Relaxed structures from a DFT study of B on Si's site at the C core of the basal 90° Shockley partial in SiC (P63mc)

They can include metastable forms and reference structures, such as a clean host or a free molecule. Learned potentials proposed many of the starting structures, and made any amorphous part.

The defect in the dipole's cell (BC448Si447, net moment 1 μB), relaxed in r2SCAN:
896
Lattice="19.5527 -20.1928 -1.5565 17.7566 20.1928 1.5522 0 0 12.3107" pbc="T T T"
B 8.898 -2.816 -0.082
C 17.581 -17.964 -0.014
Si 19.372 -17.342 -0.01
C 19.456 -15.449 -0.011
Si 15.939 -14.794 -0.011
Si 21.244 -14.824 -0.013
C 15.969 -12.903 -0.011
C 21.283 -12.921 -0.014
Si 14.205 -12.273 -0.011
Si 19.512 -12.287 -0.012
Si 24.853 -12.31 -0.022
C 14.202 -10.399 -0.011
C 19.519 -10.395 -0.011
C 24.865 -10.398 -0.015
Si 12.426 -9.788 -0.011
Si 17.74 -9.764 -0.01
Si 23.083 -9.755 -0.013
Si 28.433 -9.76 -0.017
C 12.406 -7.913 -0.016
C 17.717 -7.871 -0.009
C 23.074 -7.844 -0.01
C 28.442 -7.831 -0.009
Si 8.879 -7.372 -0.028
Si 14.165 -7.278 -0.011
Si 19.487 -7.24 -0.009
Si 24.857 -7.198 -0.009
Si 30.235 -7.205 -0.017
C 8.881 -5.535 -0.048
C 14.121 -5.4 -0.008
C 19.432 -5.35 -0.007
C 24.827 -5.286 -0.003
C 30.261 -5.288 -0.021
Si 10.613 -4.869 -0.013
Si 5.406 -4.817 -0.015
Si 15.866 -4.746 -0.006
Si 21.198 -4.706 -0.009
Si 32.083 -4.689 -0.011
Si 26.618 -4.618 0.031
C 10.469 -3.002 -0.006
C 5.485 -2.933 -0.014
C 15.76 -2.855 0
C 21.082 -2.811 -0.011
C 32.166 -2.783 -0.016
Si 3.793 -2.239 0.013
Si 13.972 -2.249 0.003
Si 19.261 -2.197 -0.006
Si 24.64 -2.116 0.012
Si 30.377 -2.107 -0.029
C 13.802 -0.362 0.028
C 19.056 -0.312 -0.003
C 36.015 -0.303 -0.006
C 26.563 -2.684 0.092
C 4.063 -0.347 0.067
Si 5.944 0.239 0.12
Si 12.024 0.241 0.073
Si 27.17 0.537 0.371
Si 9.426 0.176 1.156
C 8.096 -3.069 1.305
Si 25.079 0.533 1.404
C 8.969 2.083 1.399
C 20.234 -17.98 1.532
C 22.121 -15.467 1.527
C 16.807 -15.431 1.527
Si 23.921 -14.852 1.519
Si 18.585 -14.808 1.526
C 13.326 -12.882 1.529
C 18.623 -12.911 1.526
C 23.954 -12.939 1.519
Si 16.856 -12.28 1.527
Si 22.178 -12.295 1.524
C 11.548 -10.412 1.528
C 16.858 -10.396 1.527
C 22.19 -10.394 1.526
C 27.539 -10.408 1.521
Si 9.772 -9.813 1.528
Si 15.082 -9.774 1.528
Si 20.407 -9.761 1.528
Si 25.76 -9.754 1.524
C 9.762 -7.951 1.519
C 15.058 -7.89 1.527
C 20.388 -7.861 1.53
C 25.761 -7.831 1.529
Si 11.521 -7.319 1.526
Si 16.82 -7.254 1.53
Si 22.165 -7.225 1.53
Si 27.548 -7.187 1.534
C 6.247 -5.472 1.522
C 11.495 -5.452 1.526
C 16.766 -5.369 1.532
C 22.116 -5.33 1.531
C 27.556 -5.267 1.547
Si 8.018 -4.909 1.474
Si 13.229 -4.781 1.527
Si 18.521 -4.725 1.532
Si 23.89 -4.676 1.533
Si 29.385 -4.655 1.533
C 2.891 -2.873 1.543
C 13.128 -2.893 1.526
C 18.405 -2.832 1.533
C 23.773 -2.782 1.536
C 29.456 -2.758 1.533
Si 6.396 -2.378 1.504
Si 11.341 -2.312 1.508
Si 16.602 -2.215 1.539
Si 21.935 -2.175 1.533
Si 33.12 -2.173 1.527
C 1.35 -0.317 1.549
C 21.692 -0.293 1.53
C 33.363 -0.28 1.5
Si 19.893 0.328 1.54
Si 35.165 0.337 1.524
Si 29.928 0.395 1.524
C 3.356 2.193 1.548
C 14.386 2.181 1.549
C 19.725 2.22 1.541
Si 5.184 2.794 1.54
Si 10.753 2.754 1.509
Si 16.156 2.824 1.545
Si 21.469 2.864 1.54
Si 31.859 2.894 1.544
C 5.25 4.696 1.532
C 10.688 4.658 1.527
C 16.069 4.714 1.542
C 21.396 4.748 1.545
C 31.922 4.78 1.543
Si 7.057 5.308 1.505
Si 12.47 5.316 1.537
Si 17.839 5.356 1.542
Si 28.426 5.457 1.549
C 7.078 7.23 1.525
C 12.444 7.227 1.539
C 17.799 7.251 1.543
C 23.118 7.28 1.549
C 28.426 7.321 1.544
Si 10.655 7.855 1.536
Si 16.014 7.871 1.543
Si 21.341 7.885 1.545
Si 26.65 7.913 1.55
C 10.658 9.773 1.541
C 16.007 9.766 1.544
C 21.328 9.763 1.544
C 26.642 9.773 1.541
Si 14.23 10.403 1.543
Si 19.557 10.395 1.544
Si 24.864 10.376 1.543
C 24.861 12.241 1.54
C 14.252 12.31 1.546
C 19.571 12.285 1.546
Si 16.041 12.93 1.547
Si 21.346 12.896 1.545
C 16.098 14.824 1.55
C 21.388 14.777 1.546
Si 27.661 -2.093 1.608
C 11.161 -0.423 1.576
C 16.395 -0.329 1.558
Si 3.158 0.3 1.564
Si 14.578 0.288 1.584
C 30.084 2.288 1.558
C 24.911 2.385 1.552
Si 26.663 2.99 1.603
C 26.665 4.845 1.574
Si 23.147 5.402 1.552
Si 17.894 15.45 1.55
C 18.009 17.346 1.555
Si 16.26 17.995 1.552
C 6.752 -0.538 1.745
C 28.157 -0.239 1.738
C 8.284 -0.549 2.434
Si 8.807 -2.383 2.871
C 8.875 -5.493 3.033
Si 24.681 -2.12 3.045
C 24.41 -0.238 3.001
C 30.822 -0.248 3.015
Si 22.554 0.359 3.049
Si 7.945 2.712 2.962
C 7.956 4.638 3.021
C 17.577 -17.964 3.065
Si 19.369 -17.341 3.068
C 19.453 -15.448 3.066
Si 15.95 -14.781 3.067
Si 21.242 -14.823 3.064
C 15.976 -12.896 3.067
C 21.282 -12.92 3.063
Si 14.207 -12.275 3.069
Si 19.51 -12.287 3.066
Si 24.855 -12.312 3.056
C 14.204 -10.401 3.068
C 19.518 -10.395 3.067
C 24.866 -10.399 3.063
Si 12.429 -9.792 3.066
Si 17.739 -9.765 3.067
Si 23.083 -9.756 3.065
Si 28.433 -9.759 3.063
C 12.412 -7.921 3.06
C 17.715 -7.872 3.069
C 23.075 -7.845 3.068
C 28.442 -7.83 3.073
Si 8.88 -7.35 3.053
Si 14.167 -7.28 3.064
Si 19.485 -7.241 3.069
Si 24.857 -7.199 3.068
Si 30.235 -7.205 3.075
C 14.123 -5.402 3.063
C 19.43 -5.351 3.071
C 24.83 -5.289 3.069
C 30.263 -5.288 3.084
Si 5.409 -4.824 3.069
Si 10.611 -4.832 3.054
Si 15.865 -4.744 3.069
Si 21.195 -4.708 3.07
Si 32.089 -4.696 3.074
Si 26.621 -4.62 3.075
C 5.512 -2.947 3.064
C 10.569 -2.94 3.059
C 15.753 -2.851 3.072
C 21.075 -2.816 3.07
C 32.185 -2.802 3.079
C 26.571 -2.688 3.079
Si 3.797 -2.252 3.076
Si 13.957 -2.247 3.075
Si 19.258 -2.199 3.073
Si 30.415 -2.111 3.07
C 3.979 -0.354 3.106
C 13.696 -0.364 3.135
C 19.046 -0.315 3.073
C 36.005 -0.302 3.074
Si 5.773 0.23 3.134
Si 0.508 0.321 3.092
Si 17.248 0.312 3.085
Si 32.566 0.361 3.052
C 6.072 2.124 3.059
C 11.663 2.119 3.08
C 17.072 2.205 3.081
C 22.354 2.246 3.081
C 32.712 2.256 3.076
C 27.528 2.376 3.149
Si 2.49 2.829 3.09
Si 13.454 2.783 3.086
Si 18.826 2.843 3.079
Si 24.071 2.928 3.102
Si 34.487 2.871 3.076
Si 29.278 2.998 3.093
C 13.377 4.682 3.078
C 18.741 4.73 3.081
C 24.031 4.799 3.102
C 29.301 4.851 3.083
Si 9.759 5.278 3.061
Si 15.158 5.336 3.081
Si 20.501 5.373 3.083
Si 25.783 5.443 3.108
Si 31.071 5.436 3.082
C 9.758 7.208 3.073
C 15.122 7.24 3.081
C 20.463 7.261 3.084
C 25.769 7.309 3.093
Si 7.978 7.863 3.067
Si 13.333 7.861 3.081
Si 18.683 7.878 3.082
Si 23.993 7.9 3.088
Si 29.31 7.918 3.084
C 13.332 9.768 3.082
C 18.672 9.765 3.083
C 23.981 9.765 3.083
Si 11.553 10.42 3.08
Si 16.899 10.399 3.083
Si 22.209 10.385 3.083
C 11.569 12.344 3.084
C 16.919 12.298 3.085
C 22.212 12.264 3.083
Si 18.7 12.917 3.085
Si 23.985 12.856 3.078
Si 13.367 12.952 3.084
C 18.754 14.807 3.088
C 13.413 14.852 3.085
Si 20.54 15.426 3.087
Si 15.224 15.468 3.088
C 15.332 17.366 3.089
Si 18.915 17.979 3.096
Si 11.817 0.218 3.177
Si 27.877 0.564 3.444
Si 8.349 0.203 4.273
C 8.062 -3.012 4.491
Si 29.972 0.54 4.473
C 8.8 2.076 4.492
C 20.234 -17.979 4.606
C 22.121 -15.465 4.601
C 16.805 -15.434 4.606
Si 23.921 -14.851 4.593
Si 18.584 -14.809 4.606
C 13.322 -12.888 4.608
C 18.622 -12.912 4.605
C 23.954 -12.939 4.594
Si 16.856 -12.279 4.607
Si 22.178 -12.295 4.601
C 11.549 -10.409 4.606
C 16.857 -10.395 4.607
C 22.19 -10.394 4.604
C 27.538 -10.409 4.598
Si 9.771 -9.811 4.604
Si 15.081 -9.772 4.606
Si 20.407 -9.76 4.605
Si 25.76 -9.753 4.602
C 9.763 -7.948 4.592
C 15.056 -7.887 4.606
C 20.39 -7.859 4.607
C 25.76 -7.83 4.607
Si 11.523 -7.322 4.593
Si 16.818 -7.254 4.607
Si 22.167 -7.222 4.607
Si 27.544 -7.178 4.612
C 6.256 -5.468 4.602
C 11.501 -5.458 4.586
C 16.764 -5.368 4.609
C 22.122 -5.325 4.608
C 27.534 -5.243 4.625
Si 8.018 -4.873 4.564
Si 13.241 -4.795 4.605
Si 18.519 -4.725 4.609
Si 23.901 -4.669 4.607
Si 29.339 -4.604 4.609
C 2.901 -2.867 4.62
C 13.174 -2.916 4.611
C 18.402 -2.833 4.611
C 23.806 -2.766 4.599
C 29.338 -2.63 4.605
Si 11.408 -2.364 4.625
Si 6.383 -2.305 4.604
Si 16.6 -2.216 4.614
Si 21.946 -2.173 4.603
Si 33.132 -2.174 4.609
C 1.365 -0.318 4.639
C 16.403 -0.33 4.621
C 21.693 -0.293 4.58
C 33.364 -0.281 4.607
Si 14.594 0.286 4.636
Si 19.892 0.327 4.601
Si 35.163 0.337 4.617
Si 25.119 0.386 4.6
C 3.371 2.186 4.631
C 14.398 2.18 4.62
C 19.72 2.22 4.616
C 24.958 2.284 4.633
C 30.142 2.391 4.622
Si 10.684 2.684 4.592
Si 5.206 2.778 4.621
Si 16.162 2.825 4.619
Si 21.463 2.864 4.617
Si 31.893 2.937 4.618
C 10.656 4.619 4.606
C 5.258 4.685 4.611
C 16.072 4.714 4.619
C 21.393 4.749 4.622
C 31.941 4.809 4.619
Si 7.065 5.292 4.583
Si 12.453 5.296 4.614
Si 17.841 5.356 4.62
Si 23.14 5.414 4.628
Si 28.426 5.447 4.632
C 7.081 7.221 4.601
C 12.436 7.216 4.617
C 17.8 7.251 4.621
C 23.114 7.288 4.626
C 28.426 7.315 4.625
Si 10.653 7.855 4.612
Si 16.014 7.871 4.62
Si 21.339 7.888 4.624
Si 26.651 7.911 4.629
C 10.658 9.774 4.617
C 16.007 9.766 4.621
C 21.326 9.764 4.623
C 26.642 9.771 4.62
Si 14.23 10.405 4.62
Si 19.556 10.395 4.623
Si 24.867 10.379 4.621
C 24.864 12.248 4.617
C 14.252 12.312 4.623
C 19.57 12.285 4.624
Si 16.041 12.931 4.624
Si 21.345 12.895 4.623
C 16.097 14.825 4.626
C 21.388 14.776 4.625
Si 17.894 15.451 4.628
C 18.008 17.349 4.634
Si 16.257 17.995 4.63
Si 27.379 -2.064 4.674
C 6.603 -0.409 4.675
Si 3.186 0.295 4.663
Si 26.669 2.972 4.676
C 26.663 4.832 4.65
C 11.024 -0.534 4.83
C 26.894 -0.233 4.799
C 9.485 -0.556 5.506
Si 8.973 -2.388 5.977
C 17.581 -17.965 6.141
Si 19.373 -17.342 6.145
C 19.456 -15.449 6.144
Si 15.939 -14.794 6.144
Si 21.245 -14.824 6.142
C 15.969 -12.903 6.144
C 21.283 -12.921 6.141
Si 14.205 -12.273 6.145
Si 19.512 -12.287 6.143
Si 24.853 -12.31 6.133
C 14.202 -10.399 6.145
C 19.519 -10.394 6.144
C 24.865 -10.398 6.14
Si 12.426 -9.788 6.145
Si 17.74 -9.763 6.145
Si 23.083 -9.755 6.143
Si 28.433 -9.76 6.138
C 12.407 -7.914 6.142
C 17.716 -7.87 6.146
C 23.074 -7.844 6.146
C 28.442 -7.831 6.146
Si 8.88 -7.353 6.127
Si 14.166 -7.279 6.146
Si 19.486 -7.239 6.147
Si 24.856 -7.198 6.146
Si 30.235 -7.205 6.138
C 8.886 -5.503 6.103
C 14.122 -5.402 6.149
C 19.43 -5.349 6.148
C 30.261 -5.288 6.134
Si 10.639 -4.885 6.141
Si 5.41 -4.815 6.139
Si 21.196 -4.706 6.147
Si 32.083 -4.689 6.144
C 10.651 -3.054 6.149
C 5.5 -2.929 6.139
C 21.08 -2.811 6.144
C 32.166 -2.783 6.139
Si 19.258 -2.198 6.15
Si 30.377 -2.107 6.127
C 24.233 -0.262 6.104
C 36.016 -0.303 6.149
C 30.644 -0.216 6.079
Si 22.489 0.35 6.129
Si 32.499 0.372 6.124
C 11.69 2.122 6.136
Si 7.955 2.719 6.081
Si 13.466 2.795 6.149
C 7.96 4.643 6.12
Si 9.76 5.283 6.14
C 9.759 7.211 6.15
Si 7.978 7.863 6.144
C 24.827 -5.286 6.152
Si 15.867 -4.746 6.15
Si 26.618 -4.618 6.186
C 15.766 -2.855 6.156
C 26.563 -2.684 6.247
Si 13.982 -2.252 6.158
Si 3.8 -2.241 6.167
Si 24.64 -2.116 6.167
C 13.785 -0.365 6.18
C 4.062 -0.348 6.222
C 19.055 -0.313 6.151
Si 11.992 0.23 6.218
Si 0.505 0.321 6.166
Si 17.242 0.31 6.163
C 6.103 2.137 6.177
C 17.068 2.203 6.161
C 22.346 2.245 6.152
C 32.7 2.257 6.155
C 27.515 2.353 6.228
Si 2.488 2.832 6.164
Si 18.825 2.84 6.158
Si 24.066 2.932 6.155
Si 29.269 2.947 6.176
Si 34.483 2.868 6.158
C 13.383 4.689 6.153
C 18.741 4.728 6.159
C 24.028 4.801 6.16
C 29.294 4.82 6.17
Si 15.161 5.339 6.155
Si 20.501 5.371 6.161
Si 25.783 5.441 6.182
Si 31.064 5.426 6.16
C 15.124 7.241 6.158
C 20.463 7.26 6.162
C 25.769 7.308 6.17
Si 13.335 7.861 6.155
Si 18.683 7.878 6.161
Si 23.993 7.9 6.165
Si 29.31 7.92 6.161
C 13.334 9.766 6.157
C 18.672 9.765 6.161
C 23.982 9.767 6.161
Si 11.556 10.415 6.158
Si 16.898 10.4 6.161
Si 22.21 10.387 6.161
C 11.575 12.333 6.162
C 16.919 12.298 6.163
C 22.215 12.267 6.161
Si 13.37 12.949 6.164
Si 18.7 12.918 6.163
Si 23.989 12.861 6.157
C 13.419 14.849 6.168
C 18.755 14.809 6.166
Si 20.542 15.429 6.166
Si 15.227 15.467 6.167
C 15.339 17.365 6.17
Si 18.921 17.979 6.174
Si 5.938 0.239 6.267
Si 27.17 0.537 6.527
Si 9.409 0.204 7.346
Si 8.027 -4.875 7.625
C 8.078 -3.027 7.551
Si 25.079 0.533 7.559
C 8.97 2.096 7.561
C 20.234 -17.98 7.687
C 22.121 -15.467 7.682
C 16.807 -15.431 7.682
Si 23.921 -14.852 7.674
Si 18.585 -14.807 7.681
C 13.325 -12.881 7.684
C 18.622 -12.911 7.681
C 23.954 -12.939 7.674
Si 16.856 -12.279 7.682
Si 22.178 -12.295 7.679
C 11.547 -10.408 7.685
C 16.857 -10.395 7.683
C 22.19 -10.394 7.681
C 27.539 -10.408 7.676
Si 9.77 -9.806 7.684
Si 15.081 -9.773 7.685
Si 20.407 -9.761 7.683
Si 25.76 -9.754 7.679
C 9.76 -7.939 7.675
C 15.057 -7.889 7.685
C 20.388 -7.861 7.685
C 25.761 -7.831 7.684
Si 11.524 -7.321 7.687
Si 16.819 -7.254 7.686
Si 22.165 -7.225 7.685
Si 27.548 -7.187 7.689
C 6.256 -5.458 7.677
C 11.502 -5.459 7.692
C 16.764 -5.368 7.69
C 22.115 -5.33 7.687
C 27.556 -5.267 7.702
Si 13.234 -4.782 7.688
Si 18.52 -4.725 7.688
Si 23.889 -4.676 7.689
Si 29.385 -4.655 7.688
C 2.905 -2.871 7.704
C 13.159 -2.892 7.699
C 18.403 -2.832 7.691
C 23.772 -2.782 7.691
C 29.456 -2.758 7.688
Si 6.38 -2.361 7.688
Si 11.389 -2.305 7.683
Si 16.599 -2.216 7.7
Si 21.934 -2.175 7.688
Si 33.121 -2.173 7.682
C 11.158 -0.416 7.742
C 1.352 -0.318 7.705
C 16.394 -0.33 7.711
C 21.692 -0.293 7.685
C 33.364 -0.28 7.656
Si 3.16 0.299 7.721
Si 14.578 0.286 7.732
Si 19.893 0.328 7.695
Si 35.166 0.336 7.679
Si 29.928 0.395 7.679
C 3.357 2.192 7.704
C 14.384 2.18 7.702
C 19.725 2.22 7.696
C 30.084 2.288 7.714
C 24.911 2.385 7.707
Si 5.185 2.794 7.694
Si 10.755 2.76 7.664
Si 16.155 2.823 7.699
Si 21.469 2.864 7.695
Si 31.859 2.895 7.699
C 5.251 4.696 7.687
C 10.689 4.662 7.682
C 16.069 4.714 7.697
C 21.396 4.748 7.701
C 26.665 4.846 7.73
C 31.921 4.781 7.699
Si 7.057 5.309 7.658
Si 12.471 5.318 7.692
Si 17.839 5.356 7.698
Si 23.147 5.402 7.707
Si 28.426 5.458 7.704
C 7.078 7.23 7.679
C 12.444 7.228 7.695
C 17.798 7.251 7.699
C 23.118 7.281 7.705
C 28.426 7.323 7.7
Si 10.655 7.855 7.691
Si 16.013 7.871 7.698
Si 21.341 7.886 7.701
Si 26.65 7.914 7.706
C 10.658 9.774 7.696
C 16.007 9.766 7.699
C 21.328 9.764 7.7
C 26.642 9.775 7.698
Si 14.23 10.403 7.699
Si 19.558 10.396 7.7
Si 24.866 10.381 7.699
C 24.864 12.248 7.695
C 14.252 12.31 7.702
C 19.572 12.286 7.701
Si 16.042 12.93 7.702
Si 21.347 12.897 7.7
C 16.099 14.825 7.705
C 21.391 14.779 7.701
Si 17.896 15.45 7.707
C 18.014 17.346 7.713
Si 16.263 17.994 7.708
Si 27.661 -2.093 7.763
Si 26.663 2.99 7.758
C 6.743 -0.524 7.902
C 28.157 -0.239 7.893
C 8.264 -0.525 8.605
Si 8.808 -2.359 9.122
Si 7.94 2.724 9.116
C 17.577 -17.964 9.22
Si 19.369 -17.341 9.223
C 19.453 -15.448 9.221
Si 15.95 -14.781 9.222
Si 21.242 -14.823 9.219
C 15.976 -12.895 9.222
C 21.282 -12.92 9.218
Si 14.207 -12.275 9.224
Si 19.51 -12.287 9.221
Si 24.855 -12.312 9.211
C 14.204 -10.401 9.224
C 19.518 -10.395 9.222
C 24.866 -10.399 9.218
Si 12.429 -9.791 9.224
Si 17.739 -9.765 9.223
Si 23.083 -9.756 9.22
Si 28.433 -9.759 9.219
C 12.412 -7.92 9.222
C 17.716 -7.872 9.224
C 23.075 -7.845 9.223
C 28.442 -7.83 9.229
Si 8.878 -7.336 9.21
Si 14.167 -7.277 9.224
Si 19.485 -7.241 9.224
Si 24.857 -7.199 9.223
Si 30.235 -7.205 9.23
C 8.872 -5.47 9.192
C 14.121 -5.398 9.227
C 19.43 -5.351 9.227
C 24.83 -5.289 9.224
C 30.263 -5.288 9.239
Si 5.417 -4.816 9.229
Si 10.611 -4.821 9.211
Si 15.864 -4.743 9.23
Si 21.195 -4.708 9.226
Si 32.089 -4.696 9.23
Si 26.621 -4.62 9.231
C 10.569 -2.926 9.213
C 15.752 -2.85 9.24
C 21.075 -2.816 9.226
C 32.185 -2.801 9.234
C 26.571 -2.688 9.234
Si 3.808 -2.251 9.247
Si 19.258 -2.199 9.23
Si 24.681 -2.12 9.2
Si 30.414 -2.111 9.225
C 19.046 -0.315 9.227
C 36.005 -0.302 9.23
C 24.409 -0.238 9.156
C 30.822 -0.249 9.17
Si 0.509 0.321 9.248
Si 17.248 0.312 9.239
Si 22.553 0.359 9.204
Si 32.566 0.361 9.207
C 6.072 2.129 9.218
C 11.667 2.127 9.235
C 17.071 2.205 9.235
C 22.354 2.246 9.236
C 32.712 2.256 9.232
Si 2.49 2.829 9.245
Si 13.458 2.788 9.241
Si 18.826 2.844 9.233
Si 34.487 2.871 9.231
Si 29.278 2.999 9.249
C 7.956 4.646 9.176
C 13.38 4.685 9.234
C 18.741 4.731 9.236
C 29.301 4.851 9.239
Si 9.761 5.282 9.216
Si 15.159 5.338 9.236
Si 20.501 5.373 9.238
Si 31.07 5.437 9.238
C 9.759 7.21 9.228
C 15.123 7.241 9.237
C 20.463 7.262 9.239
C 25.769 7.309 9.248
Si 7.978 7.864 9.222
Si 13.334 7.862 9.236
Si 18.683 7.878 9.238
Si 23.993 7.902 9.243
Si 29.309 7.92 9.24
C 13.332 9.769 9.238
C 18.672 9.765 9.238
C 23.982 9.769 9.238
Si 11.553 10.42 9.236
Si 16.899 10.4 9.238
Si 22.21 10.389 9.238
C 11.569 12.344 9.24
C 16.92 12.298 9.24
C 22.216 12.269 9.238
Si 18.701 12.918 9.241
Si 23.989 12.867 9.233
Si 13.367 12.952 9.239
C 18.758 14.808 9.244
C 13.413 14.852 9.241
Si 20.545 15.427 9.244
Si 15.225 15.468 9.243
C 15.333 17.366 9.244
C 5.531 -2.939 9.252
Si 13.955 -2.245 9.252
C 3.98 -0.352 9.266
C 13.712 -0.36 9.288
Si 5.769 0.235 9.298
Si 11.856 0.23 9.321
C 27.528 2.376 9.304
Si 24.071 2.928 9.257
C 24.031 4.799 9.257
Si 25.783 5.443 9.264
Si 18.923 17.978 9.253
Si 27.877 0.564 9.599
Si 8.327 0.219 10.387
Si 29.972 0.54 10.628
Si 23.92 -14.85 10.749
C 9.763 -7.95 10.744
C 11.491 -5.444 10.75
Si 8.023 -4.863 10.739
C 21.693 -0.293 10.735
C 8.792 2.101 10.653
Si 7.065 5.295 10.74
C 20.233 -17.978 10.761
Si 22.04 -17.36 10.764
C 22.12 -15.464 10.757
C 16.805 -15.434 10.761
Si 18.584 -14.809 10.761
C 13.322 -12.889 10.763
C 18.622 -12.912 10.761
C 23.954 -12.938 10.75
Si 16.856 -12.279 10.762
Si 22.178 -12.295 10.756
C 11.548 -10.411 10.761
C 16.857 -10.396 10.763
C 22.19 -10.394 10.759
C 27.538 -10.409 10.754
Si 9.772 -9.812 10.756
Si 15.082 -9.772 10.762
Si 20.407 -9.76 10.761
Si 25.76 -9.753 10.757
C 15.058 -7.887 10.762
C 20.39 -7.859 10.762
C 25.76 -7.829 10.762
Si 11.52 -7.315 10.753
Si 16.82 -7.254 10.763
Si 22.168 -7.222 10.762
Si 27.544 -7.178 10.768
C 6.261 -5.461 10.761
C 16.765 -5.369 10.766
C 22.122 -5.325 10.764
C 27.534 -5.243 10.781
Si 13.23 -4.785 10.766
Si 18.52 -4.725 10.766
Si 23.901 -4.669 10.762
Si 29.339 -4.604 10.764
C 8.127 -2.972 10.808
C 2.897 -2.867 10.778
C 13.128 -2.901 10.786
C 18.404 -2.833 10.769
C 23.807 -2.766 10.754
C 29.338 -2.63 10.761
Si 6.42 -2.304 10.807
Si 11.335 -2.349 10.805
Si 16.603 -2.215 10.774
Si 21.947 -2.173 10.758
Si 33.131 -2.174 10.764
Si 27.379 -2.064 10.829
C 6.612 -0.404 10.841
C 1.365 -0.317 10.795
C 16.409 -0.329 10.778
C 33.364 -0.281 10.762
Si 3.185 0.297 10.821
Si 14.603 0.291 10.793
Si 19.892 0.328 10.757
Si 35.163 0.338 10.772
Si 25.119 0.386 10.755
C 3.37 2.188 10.787
C 14.401 2.184 10.776
C 19.72 2.22 10.771
C 24.958 2.284 10.788
C 30.142 2.391 10.777
Si 10.69 2.691 10.751
Si 5.205 2.781 10.779
Si 16.164 2.827 10.774
Si 21.463 2.864 10.772
Si 31.893 2.937 10.773
Si 26.669 2.972 10.831
C 10.658 4.623 10.762
C 5.258 4.686 10.767
C 16.074 4.716 10.774
C 21.393 4.75 10.777
C 26.663 4.832 10.805
C 31.941 4.81 10.774
Si 12.455 5.3 10.77
Si 17.842 5.357 10.775
Si 23.14 5.415 10.783
Si 28.426 5.447 10.787
C 7.081 7.223 10.757
C 12.437 7.218 10.772
C 17.8 7.252 10.776
C 23.114 7.288 10.781
C 28.425 7.316 10.78
Si 10.653 7.856 10.768
Si 16.015 7.872 10.775
Si 21.339 7.889 10.778
Si 26.65 7.913 10.784
C 10.658 9.774 10.773
C 16.007 9.767 10.776
C 21.327 9.766 10.777
C 26.642 9.773 10.774
Si 14.23 10.406 10.776
Si 19.557 10.397 10.778
Si 24.867 10.383 10.776
C 14.252 12.313 10.778
C 19.572 12.287 10.779
C 24.865 12.254 10.772
Si 16.041 12.931 10.779
Si 21.348 12.898 10.778
C 16.098 14.826 10.781
C 21.394 14.78 10.781
Si 17.895 15.451 10.783
C 18.009 17.349 10.788
Si 16.258 17.995 10.785
C 11.064 -0.476 10.964
C 26.894 -0.233 10.954
C 9.644 -0.314 11.523
C 30.644 -0.216 12.235
Si 7.951 2.724 12.242
C 24.233 -0.262 12.259
Si 0.503 0.322 12.322
Si 17.243 0.312 12.321
Si 22.489 0.35 12.285
Si 32.499 0.371 12.28
C 6.101 2.139 12.335
C 11.7 2.128 12.295
C 17.069 2.205 12.317
C 22.346 2.245 12.307
C 32.7 2.257 12.31
Si 13.471 2.801 12.307
Si 18.826 2.841 12.314
Si 24.066 2.932 12.31
Si 29.269 2.946 12.331
Si 34.483 2.868 12.313
C 7.959 4.646 12.278
C 13.385 4.693 12.309
C 18.741 4.729 12.315
C 24.028 4.801 12.315
C 29.294 4.819 12.325
Si 9.76 5.284 12.297
Si 15.162 5.342 12.311
Si 20.501 5.372 12.316
Si 25.782 5.441 12.337
Si 31.064 5.425 12.315
C 9.759 7.212 12.305
C 15.125 7.242 12.313
C 20.463 7.261 12.317
C 25.769 7.308 12.324
Si 7.978 7.864 12.3
Si 13.335 7.861 12.31
Si 18.683 7.878 12.316
Si 23.993 7.9 12.32
Si 29.31 7.92 12.317
C 13.334 9.766 12.313
C 18.672 9.765 12.316
C 23.982 9.766 12.314
Si 11.555 10.415 12.313
Si 16.899 10.4 12.316
Si 22.211 10.389 12.316
C 11.575 12.333 12.318
C 16.919 12.298 12.318
C 22.218 12.269 12.316
Si 13.37 12.949 12.319
Si 18.7 12.919 12.318
Si 23.992 12.864 12.314
C 13.419 14.849 12.323
C 18.755 14.809 12.321
Si 20.542 15.429 12.322
Si 15.227 15.467 12.322
C 15.338 17.365 12.324
Si 18.919 17.98 12.33
C 27.515 2.353 12.383
